Relaxed structures from a DFT study of the W vacancy at the 1/2⟨111⟩ 71° mixed dislocation in W (Im-3m)

They can include metastable forms and reference structures, such as a clean host or a free molecule. Learned potentials proposed many of the starting structures, and made any amorphous part.

The defect in the dipole's cell (W608), relaxed in PBEsol with the first 414 atoms held:
608
Lattice="37.532 0 -0.4553 1.2473 31.2353 0.4388 0 0 8.1959" pbc="T T T"
W 36.922 8.81 -0.157
W 33.022 10.916 -0.154
W 36.726 13.341 -0.213
W 25.342 1.913 -0.13
W 33.29 2.059 -0.055
W 29.279 4.149 -0.1
W 21.42 4.219 -0.142
W 37.208 4.397 -0.07
W 25.363 6.362 -0.116
W 33.159 6.452 -0.11
W 17.566 6.561 -0.118
W 29.231 8.595 -0.12
W 21.526 8.669 -0.101
W 25.385 10.83 -0.106
W 17.797 11.057 -0.054
W 21.614 13.177 -0.065
W 37.399 0.061 0.01
W 13.908 8.953 -0.039
W 6.756 9.249 0.12
W 10.371 11.446 0.058
W 6.653 13.708 0.131
W 2.994 11.273 0.212
W 22.564 31.059 0.244
W 3.523 6.744 0.343
W 3.838 2.419 0.469
W 7.911 0.322 0.568
W 7.907 4.784 0.565
W 15.943 0.062 0.672
W 20.04 2.066 0.737
W 11.978 2.424 0.666
W 35.546 11.012 0.735
W 27.98 1.911 0.811
W 24.043 4.155 0.781
W 31.907 4.207 0.823
W 16.131 4.413 0.751
W 27.957 6.356 0.797
W 20.171 6.474 0.792
W 35.771 6.537 0.798
W 12.288 6.76 0.789
W 24.091 8.611 0.802
W 31.803 8.641 0.783
W 16.423 8.842 0.838
W 27.934 10.818 0.79
W 20.313 10.959 0.836
W 35.968 2.169 0.872
W 12.826 11.303 0.92
W 16.62 13.393 0.892
W 16.709 17.959 0.935
W 9.076 9.259 1.008
W 9.16 13.718 0.997
W 12.926 15.843 0.955
W 9.161 18.182 1.005
W 5.337 20.39 1.029
W 12.977 20.359 0.983
W 16.852 22.491 0.982
W 9.16 22.655 1.008
W 13.052 24.835 1.013
W 5.264 24.85 1.003
W 17.036 26.93 1.043
W 9.16 27.111 1.008
W 5.193 29.272 0.968
W 13.122 29.267 1.047
W 5.451 11.428 1.072
W 1.678 13.475 1.123
W 5.385 15.907 1.051
W 1.912 8.925 1.174
W 2.36 4.516 1.311
W 6.277 6.861 1.318
W 2.561 0.18 1.399
W 6.558 2.53 1.437
W 10.575 0.283 1.526
W 14.682 2.297 1.61
W 10.719 4.663 1.593
W 22.698 1.971 1.667
W 30.627 1.967 1.747
W 26.66 4.128 1.707
W 18.784 4.309 1.671
W 34.549 4.293 1.742
W 22.768 6.404 1.702
W 30.556 6.389 1.712
W 14.949 6.658 1.708
W 26.66 8.584 1.707
W 18.968 8.748 1.732
W 34.368 8.715 1.682
W 30.483 10.849 1.685
W 22.843 10.88 1.731
W 11.452 9.096 1.848
W 15.3 11.17 1.795
W 19.111 13.28 1.779
W 15.421 15.735 1.838
W 7.911 11.514 1.931
W 11.654 13.638 1.864
W 7.902 15.95 1.929
W 11.69 18.141 1.892
W 15.507 20.279 1.878
W 7.886 20.421 1.924
W 4.017 22.598 1.932
W 11.729 22.629 1.912
W 15.649 24.765 1.923
W 7.863 24.883 1.917
W 3.912 27.032 1.891
W 11.777 27.084 1.933
W 7.839 29.327 1.903
W 4.376 9.074 2.019
W 4.16 13.613 1.998
W 4.102 18.114 1.963
W 15.78 29.173 1.978
W 19.877 31.177 2.043
W 0.517 11.131 2.072
W 0.861 6.637 2.158
W 35.952 31.177 2.249
W 5.245 0.282 2.342
W 1.129 2.289 2.257
W 5.096 4.655 2.27
W 9.261 2.533 2.429
W 13.256 0.18 2.469
W 17.369 2.176 2.541
W 9.531 6.867 2.54
W 36.726 13.341 2.519
W 25.342 1.913 2.602
W 29.279 4.149 2.632
W 21.42 4.219 2.59
W 13.451 4.529 2.555
W 25.363 6.362 2.616
W 33.159 6.452 2.622
W 17.566 6.561 2.614
W 29.231 8.595 2.612
W 21.526 8.669 2.631
W 36.922 8.81 2.575
W 25.385 10.83 2.626
W 33.022 10.916 2.578
W 37.399 0.061 2.742
W 33.29 2.059 2.677
W 37.208 4.397 2.662
W 13.908 8.953 2.693
W 17.797 11.057 2.678
W 21.614 13.177 2.667
W 14.137 13.515 2.74
W 17.91 15.619 2.723
W 10.371 11.446 2.79
W 10.42 15.925 2.807
W 14.206 18.062 2.78
W 6.628 18.173 2.849
W 18.023 20.182 2.768
W 10.435 20.409 2.82
W 6.588 22.644 2.835
W 14.294 22.57 2.815
W 18.254 24.677 2.832
W 2.66 24.786 2.824
W 10.456 24.877 2.831
W 6.541 27.09 2.815
W 2.529 29.18 2.769
W 10.478 29.326 2.844
W 6.756 9.249 2.852
W 2.994 11.273 2.944
W 6.653 13.708 2.863
W 2.88 15.809 2.904
W 2.798 20.323 2.869
W 14.401 27.02 2.856
W 18.451 29.062 2.905
W 22.564 31.059 2.976
W 3.523 6.744 3.075
W 3.838 2.419 3.201
W 7.911 0.322 3.3
W 7.907 4.784 3.297
W 15.943 0.062 3.404
W 11.978 2.424 3.398
W 27.98 1.911 3.543
W 20.04 2.066 3.469
W 24.043 4.155 3.513
W 16.131 4.413 3.483
W 27.957 6.356 3.529
W 20.171 6.474 3.524
W 35.771 6.537 3.53
W 12.288 6.76 3.521
W 24.091 8.611 3.534
W 31.803 8.641 3.515
W 27.934 10.818 3.522
W 35.546 11.012 3.467
W 35.968 2.169 3.604
W 31.907 4.207 3.555
W 16.423 8.842 3.57
W 20.313 10.959 3.568
W 16.62 13.393 3.624
W 9.076 9.259 3.741
W 12.826 11.303 3.652
W 9.16 13.718 3.729
W 12.926 15.843 3.687
W 16.709 17.959 3.667
W 9.161 18.182 3.737
W 12.977 20.359 3.715
W 16.852 22.491 3.714
W 9.16 22.655 3.74
W 13.052 24.835 3.745
W 5.264 24.85 3.735
W 9.16 27.111 3.74
W 5.193 29.272 3.7
W 5.451 11.428 3.804
W 5.385 15.907 3.783
W 5.337 20.39 3.761
W 17.036 26.93 3.775
W 13.122 29.267 3.779
W 1.912 8.925 3.906
W 1.678 13.475 3.855
W 2.36 4.516 4.043
W 6.277 6.861 4.05
W 2.561 0.18 4.131
W 6.558 2.53 4.169
W 10.576 0.283 4.258
W 14.682 2.297 4.342
W 10.719 4.663 4.325
W 22.698 1.971 4.399
W 26.66 4.128 4.439
W 18.784 4.309 4.403
W 22.768 6.404 4.434
W 30.556 6.389 4.444
W 14.949 6.658 4.44
W 26.66 8.584 4.439
W 34.368 8.715 4.414
W 30.483 10.849 4.417
W 30.627 1.967 4.479
W 34.549 4.293 4.474
W 18.968 8.748 4.464
W 22.843 10.88 4.463
W 15.3 11.17 4.526
W 19.111 13.28 4.511
W 11.452 9.096 4.58
W 11.655 13.638 4.596
W 15.421 15.735 4.57
W 11.69 18.141 4.624
W 15.507 20.279 4.61
W 11.729 22.629 4.644
W 7.863 24.883 4.649
W 3.912 27.032 4.623
W 7.839 29.327 4.635
W 7.911 11.514 4.663
W 4.16 13.613 4.73
W 7.902 15.95 4.661
W 4.102 18.114 4.695
W 7.886 20.421 4.656
W 4.017 22.598 4.664
W 15.649 24.765 4.655
W 11.777 27.084 4.665
W 15.78 29.173 4.71
W 4.376 9.074 4.751
W 0.517 11.131 4.804
W 19.877 31.177 4.775
W 0.861 6.637 4.89
W 1.129 2.289 4.989
W 5.096 4.655 5.002
W 35.952 31.177 4.981
W 5.245 0.282 5.074
W 13.256 0.18 5.201
W 9.261 2.533 5.161
W 25.342 1.913 5.334
W 17.369 2.176 5.273
W 21.42 4.219 5.322
W 13.451 4.529 5.287
W 25.363 6.362 5.348
W 17.566 6.561 5.346
W 9.53 6.866 5.272
W 29.231 8.595 5.344
W 36.922 8.81 5.307
W 33.022 10.916 5.31
W 36.726 13.341 5.251
W 33.29 2.059 5.409
W 29.279 4.149 5.364
W 37.207 4.397 5.394
W 33.159 6.452 5.354
W 21.526 8.669 5.363
W 13.908 8.953 5.425
W 25.385 10.83 5.358
W 17.797 11.057 5.41
W 21.614 13.177 5.399
W 37.399 0.061 5.474
W 10.371 11.446 5.522
W 14.137 13.515 5.472
W 17.91 15.619 5.455
W 10.42 15.925 5.539
W 14.206 18.062 5.511
W 18.023 20.182 5.5
W 14.294 22.57 5.547
W 6.541 27.09 5.547
W 2.529 29.18 5.501
W 6.756 9.249 5.584
W 6.653 13.708 5.595
W 2.88 15.809 5.636
W 6.628 18.173 5.581
W 2.798 20.323 5.601
W 10.435 20.409 5.552
W 6.588 22.644 5.567
W 18.254 24.677 5.564
W 2.66 24.786 5.556
W 10.456 24.877 5.563
W 14.401 27.02 5.588
W 18.451 29.062 5.637
W 10.478 29.326 5.576
W 2.994 11.273 5.676
W 22.564 31.059 5.708
W 3.523 6.744 5.807
W 3.838 2.419 5.933
W 7.911 0.322 6.032
W 7.907 4.784 6.029
W 15.943 0.062 6.136
W 11.978 2.424 6.13
W 20.04 2.066 6.201
W 24.043 4.155 6.245
W 16.131 4.413 6.215
W 31.803 8.641 6.246
W 35.546 11.012 6.199
W 27.98 1.911 6.275
W 35.968 2.169 6.336
W 31.907 4.207 6.287
W 27.957 6.356 6.261
W 20.171 6.474 6.256
W 35.771 6.537 6.262
W 12.288 6.76 6.253
W 24.091 8.611 6.266
W 16.423 8.842 6.302
W 27.934 10.818 6.254
W 20.313 10.959 6.3
W 12.826 11.303 6.384
W 16.62 13.393 6.356
W 12.926 15.843 6.419
W 16.709 17.959 6.399
W 12.977 20.359 6.447
W 16.852 22.491 6.446
W 5.193 29.272 6.432
W 9.076 9.26 6.472
W 5.451 11.428 6.536
W 9.16 13.718 6.46
W 5.385 15.907 6.515
W 9.161 18.182 6.469
W 5.337 20.39 6.493
W 9.16 22.655 6.472
W 13.052 24.835 6.477
W 5.264 24.85 6.467
W 17.036 26.93 6.507
W 9.16 27.111 6.472
W 13.122 29.267 6.511
W 1.912 8.925 6.638
W 1.678 13.475 6.587
W 2.36 4.516 6.775
W 6.277 6.861 6.782
W 2.561 0.18 6.863
W 6.558 2.53 6.901
W 10.575 0.283 6.99
W 22.698 1.971 7.132
W 14.682 2.297 7.074
W 18.784 4.309 7.135
W 10.719 4.663 7.057
W 34.368 8.715 7.146
W 30.483 10.849 7.149
W 30.627 1.967 7.211
W 26.66 4.128 7.171
W 34.549 4.293 7.206
W 22.768 6.404 7.166
W 30.556 6.389 7.176
W 14.949 6.658 7.172
W 26.66 8.584 7.171
W 18.968 8.748 7.196
W 22.843 10.88 7.195
W 19.111 13.28 7.243
W 11.452 9.096 7.312
W 15.3 11.17 7.259
W 11.654 13.638 7.328
W 15.421 15.735 7.302
W 15.507 20.279 7.342
W 7.911 11.514 7.395
W 7.902 15.95 7.393
W 4.102 18.114 7.427
W 11.69 18.141 7.356
W 7.886 20.421 7.388
W 4.017 22.598 7.396
W 11.729 22.629 7.376
W 15.649 24.765 7.387
W 7.863 24.883 7.381
W 3.912 27.032 7.355
W 11.777 27.084 7.397
W 15.78 29.173 7.442
W 7.839 29.327 7.367
W 4.376 9.074 7.483
W 0.517 11.131 7.536
W 4.16 13.613 7.462
W 19.877 31.177 7.507
W 0.861 6.637 7.622
W 1.129 2.289 7.721
W 5.096 4.655 7.734
W 35.952 31.177 7.713
W 5.245 0.282 7.806
W 13.256 0.18 7.933
W 9.261 2.532 7.893
W 17.369 2.176 8.005
W 13.451 4.529 8.019
W 9.531 6.866 8.004
W 14.137 13.515 8.204
W 17.91 15.619 8.187
W 14.206 18.062 8.244
W 18.023 20.182 8.232
W 2.529 29.18 8.234
W 10.42 15.925 8.271
W 6.628 18.173 8.313
W 2.798 20.323 8.333
W 10.435 20.409 8.284
W 6.588 22.644 8.299
W 14.294 22.57 8.279
W 18.254 24.677 8.296
W 2.66 24.786 8.288
W 10.456 24.877 8.295
W 14.401 27.02 8.32
W 6.541 27.09 8.279
W 10.478 29.326 8.308
W 2.88 15.809 8.368
W 18.451 29.062 8.369
W 29.191 13.067 -0.134
W 25.404 15.326 -0.084
W 26.289 24.366 0.172
W 22.37 26.709 0.163
W 26.554 28.708 0.278
W 30.664 26.537 0.415
W 34.673 28.937 0.45
W 30.57 30.95 0.365
W 34.918 24.591 0.543
W 35.282 20.115 0.635
W 31.214 22.182 0.624
W 35.432 15.556 0.687
W 31.661 17.619 0.718
W 24.13 13.103 0.824
W 31.717 13.124 0.75
W 27.919 15.293 0.79
W 27.94 19.765 0.788
W 20.404 15.511 0.879
W 24.182 17.623 0.857
W 20.538 20.079 0.926
W 24.433 22.166 0.892
W 1.441 22.525 1.029
W 20.879 24.579 1.012
W 1.263 26.942 0.971
W 1.588 18.021 1.078
W 25.093 26.58 1.12
W 21.138 28.942 1.106
W 25.243 30.958 1.187
W 29.379 24.282 1.294
W 29.25 28.699 1.263
W 33.252 31.05 1.31
W 33.42 26.699 1.383
W 37.374 29.064 1.383
W 37.796 20.231 1.52
W 33.815 22.317 1.504
W 37.565 24.699 1.456
W 34.229 13.222 1.635
W 37.92 15.687 1.568
W 34.139 17.763 1.589
W 30.371 19.797 1.629
W 26.658 13.06 1.711
W 30.435 15.329 1.665
W 26.676 17.541 1.722
W 26.78 21.986 1.743
W 22.898 15.407 1.763
W 19.208 17.852 1.824
W 23.022 19.954 1.808
W 19.412 22.398 1.882
W 23.538 24.479 1.936
W 19.69 26.823 1.964
W 23.842 28.816 2.05
W 27.883 26.461 2.129
W 27.907 30.915 2.141
W 31.959 28.801 2.231
W 32.237 24.468 2.339
W 36.123 26.832 2.321
W 36.4 22.429 2.405
W 32.94 15.427 2.54
W 36.622 17.901 2.47
W 32.813 19.961 2.489
W 29.191 13.067 2.598
W 25.402 15.324 2.644
W 29.171 17.525 2.589
W 29.078 21.971 2.552
W 21.697 17.738 2.713
W 25.471 19.802 2.679
W 21.944 22.293 2.773
W 26.29 24.375 2.912
W 22.37 26.708 2.897
W 26.554 28.707 3.01
W 30.675 26.544 3.136
W 30.571 30.951 3.099
W 34.673 28.938 3.181
W 34.928 24.59 3.271
W 35.433 15.555 3.419
W 35.292 20.113 3.365
W 31.428 22.136 3.415
W 31.717 13.124 3.484
W 27.917 15.291 3.52
W 31.658 17.622 3.451
W 27.927 19.727 3.529
W 24.131 13.104 3.556
W 20.403 15.511 3.611
W 24.181 17.617 3.594
W 24.417 22.158 3.64
W 20.54 20.08 3.662
W 20.88 24.578 3.746
W 1.263 26.943 3.702
W 1.589 18.021 3.81
W 1.44 22.525 3.76
W 21.137 28.942 3.837
W 25.101 26.575 3.856
W 25.243 30.96 3.919
W 29.252 28.702 3.995
W 33.252 31.05 4.044
W 29.474 24.365 4.067
W 33.425 26.701 4.116
W 37.374 29.065 4.116
W 37.566 24.699 4.187
W 37.92 15.687 4.3
W 34.136 17.761 4.322
W 37.797 20.23 4.251
W 33.884 22.306 4.253
W 26.658 13.06 4.443
W 34.229 13.222 4.368
W 30.438 15.33 4.399
W 30.376 19.795 4.371
W 22.897 15.406 4.496
W 26.668 17.529 4.46
W 23.027 19.96 4.548
W 26.807 21.979 4.465
W 19.208 17.853 4.557
W 19.419 22.398 4.618
W 23.545 24.474 4.671
W 19.691 26.824 4.697
W 23.84 28.816 4.78
W 27.895 26.455 4.867
W 27.907 30.915 4.872
W 31.956 28.794 4.964
W 36.412 22.429 5.14
W 32.257 24.478 5.074
W 36.124 26.832 5.053
W 36.622 17.9 5.202
W 32.826 19.952 5.226
W 29.19 13.067 5.33
W 32.94 15.429 5.274
W 29.164 17.526 5.32
W 25.403 15.322 5.378
W 21.697 17.74 5.445
W 25.489 19.824 5.421
W 29.106 21.988 5.366
W 21.98 22.297 5.513
W 26.311 24.361 5.642
W 22.372 26.71 5.628
W 26.554 28.71 5.742
W 30.572 30.951 5.829
W 30.68 26.542 5.889
W 34.673 28.937 5.913
W 34.928 24.594 6.008
W 35.294 20.109 6.102
W 31.445 22.14 6.149
W 31.718 13.124 6.215
W 35.432 15.556 6.152
W 31.651 17.635 6.189
W 24.13 13.104 6.289
W 27.918 15.291 6.254
W 20.404 15.511 6.343
W 24.18 17.621 6.326
W 27.933 19.729 6.268
W 20.544 20.084 6.392
W 24.558 22.192 6.411
W 1.262 26.942 6.434
W 1.588 18.02 6.542
W 1.443 22.525 6.494
W 20.883 24.578 6.476
W 25.102 26.576 6.583
W 21.138 28.942 6.569
W 29.251 28.696 6.726
W 25.243 30.958 6.651
W 29.371 24.286 6.816
W 37.374 29.065 6.847
W 33.251 31.049 6.775
W 37.567 24.699 6.92
W 33.423 26.696 6.855
W 37.92 15.687 7.032
W 37.799 20.23 6.985
W 33.879 22.309 6.994
W 34.23 13.221 7.099
W 30.434 15.333 7.129
W 34.136 17.767 7.056
W 30.356 19.84 7.113
W 26.658 13.06 7.176
W 22.899 15.408 7.229
W 26.668 17.532 7.193
W 19.209 17.854 7.288
W 23.04 19.969 7.274
W 27.171 22.092 7.32
W 19.416 22.398 7.346
W 23.549 24.477 7.394
W 19.691 26.823 7.428
W 23.84 28.816 7.513
W 27.882 26.46 7.594
W 27.908 30.915 7.604
W 31.96 28.799 7.696
W 32.213 24.457 7.815
W 36.122 26.832 7.786
W 36.622 17.903 7.935
W 36.408 22.429 7.877
W 32.939 15.43 8.002
W 32.801 19.975 7.961
W 29.17 17.533 8.052
W 25.501 19.838 8.136
W 21.698 17.742 8.175
W 21.955 22.295 8.229
